Relaxed point defects in AgYO2 (R-3m)

Each is one defect in a periodic cell, named by the atoms that it adds and removes. Nearby atoms may have rearranged, and its site needn't be the most stable one. Unless it was free, the lattice is the bulk crystal's, which may come from another functional.

Sr in place of one Y atom (Ag12O24SrY11, charge +1), loosely relaxed in r2SCAN:
48
Lattice="-7.0075 2.0229 -6.205 -1.7519 -7.0801 -6.205 -8.7593 1.0114 6.205" pbc="T T T"
O -8.794 -5.074 -10.297
Y -8.793 -3.063 -9.337
O -6.99 -3.988 -8.302
O -10.481 -4.07 -8.196
O -13.726 -4.232 -8.101
Ag -7.017 -4.354 -6.298
Ag -3.554 -4.044 -6.237
Ag -8.864 -0.961 -6.214
Ag -13.735 -4.184 -6.098
Ag -10.505 -4.098 -6.115
Ag -7.294 1.842 -6.099
O -7.223 -4.99 -4.326
O -3.538 -4.09 -4.184
O -12.277 -0.971 -4.24
O -8.751 -0.988 -4.179
O -5.325 -0.983 -4.245
O -10.387 1.967 -4.187
O -10.523 -4.082 -4.058
O -14.013 -3.988 -4.103
Y -10.528 -2.039 -3.195
Y -3.607 -2.034 -3.219
Y -5.233 1.047 -3.176
Y -5.193 -5.175 -3.064
Y -12.286 -5.049 -3.099
Y -14.009 -1.948 -3.133
Y -7.053 -1.888 -3.063
Y -12.156 1.02 -3.136
Y -8.762 0.993 -3.027
Sr -8.803 -5.037 -2.363
O -5.396 -3.104 -2.208
O -14.027 0.186 -2.194
O -1.914 -3.071 -2.058
O -12.287 -2.983 -2.079
O -3.584 -0.054 -2.109
O -10.535 -0.023 -2.077
O -6.965 -0.006 -2.056
O -8.76 -2.701 -1.96
Ag -5.326 -3.057 -0.107
Ag -14.027 0.143 -0.106
Ag -3.474 -0.058 -0.047
Ag -10.547 -0.012 -0.017
Ag -6.729 0.246 -0.05
Ag -8.788 -2.686 0.078
O -6.236 0.766 1.885
O -10.548 -0.028 2.038
O -8.818 -2.974 2.097
Y -8.986 -1.063 3.266
O -9.053 0.86 4.287

Sr in place of one Y atom (Ag23O46SrY22, charge -1), relaxed in r2SCAN:
92
Lattice="-10.5112 2.0229 -6.205 0 -2.0229 -12.41 -8.7593 -9.103 0" pbc="T T T"
O -15.775 -9.101 -16.557
O -14.02 -6.058 -16.561
O -12.27 -3.036 -16.544
O -10.511 -0.001 -16.544
Y -15.764 -7.081 -15.52
Y -12.273 -7.065 -15.512
Y -14.02 -4.044 -15.505
Y -10.516 -4.046 -15.516
Y -8.761 -1.011 -15.512
O -17.514 -8.089 -14.48
O -14.023 -8.084 -14.468
O -10.53 -8.05 -14.47
O -15.763 -5.068 -14.463
O -12.269 -5.046 -14.463
O -8.775 -5.048 -14.46
O -10.514 -2.022 -14.48
O -7.017 -2.015 -14.468
Ag -8.761 -11.011 -12.391
Ag -14.012 -8.088 -12.411
Ag -10.511 -8.082 -12.415
Ag -7.009 -8.086 -12.413
Ag -17.418 -8.034 -12.429
Ag -15.764 -5.056 -12.405
Ag -12.264 -5.063 -12.406
Ag -8.76 -5.066 -12.404
Ag -5.261 -5.06 -12.409
Ag -10.513 -2.138 -12.428
Ag -6.994 -2.033 -12.415
Ag -3.52 -2.013 -12.405
O -13.979 -8.096 -10.356
O -10.497 -8.1 -10.359
O -7.003 -8.102 -10.355
O -17.353 -7.998 -10.396
O -12.266 -5.092 -10.352
O -5.25 -5.065 -10.351
O -15.748 -5.032 -10.351
O -10.508 -2.218 -10.396
O -6.98 -2.045 -10.366
O -3.496 -2.03 -10.352
O -8.742 -5.098 -10.348
Y -12.25 -9.104 -9.313
Y -8.756 -9.103 -9.302
Y -17.514 -6.055 -9.308
Y -14.015 -6.078 -9.311
Y -10.51 -6.078 -9.311
Y -6.999 -6.083 -9.307
Y -8.751 -3.05 -9.307
Y -12.269 -3.048 -9.305
Y -5.25 -3.037 -9.303
Y -1.753 -3.035 -9.307
Sr -10.512 0.001 -9.306
Y -6.992 -0.005 -9.309
O -12.255 -7.089 -8.258
O -8.754 -7.087 -8.262
O -14.036 -4.07 -8.263
O -6.98 -4.078 -8.265
O -3.498 -4.048 -8.262
O -5.215 -1.02 -8.265
O -1.743 -1.015 -8.273
O -15.75 -7.074 -8.249
O -10.508 -4.078 -8.249
O -12.431 -1.104 -8.218
O -8.592 -1.111 -8.219
Ag -15.754 -7.077 -6.201
Ag -12.269 -7.077 -6.201
Ag -8.758 -7.063 -6.208
Ag -10.513 -4.063 -6.201
Ag -3.515 -4.054 -6.208
Ag -14.02 -4.046 -6.209
Ag -7.003 -4.045 -6.208
Ag -12.365 -1.067 -6.185
Ag -8.66 -1.068 -6.186
Ag -5.258 -1.013 -6.205
Ag -1.85 -0.953 -6.222
O -8.764 -7.047 -4.159
O -3.521 -4.051 -4.16
O -7.017 -4.036 -4.152
O -1.92 -0.911 -4.189
O -12.292 -7.047 -4.144
O -10.519 -4.038 -4.147
O -8.771 -1.008 -4.136
O -5.298 -1.003 -4.145
Y -14.022 -8.088 -3.107
Y -10.521 -8.075 -3.102
Y -8.762 -5.047 -3.098
Y -5.257 -5.047 -3.098
Y -7.022 -2.021 -3.096
Y -3.52 -2.017 -3.101
O -7.006 -6.032 -2.057
O -5.293 -3.028 -2.053
O -8.764 -8.906 -2.013
O -3.533 0.022 -2.044
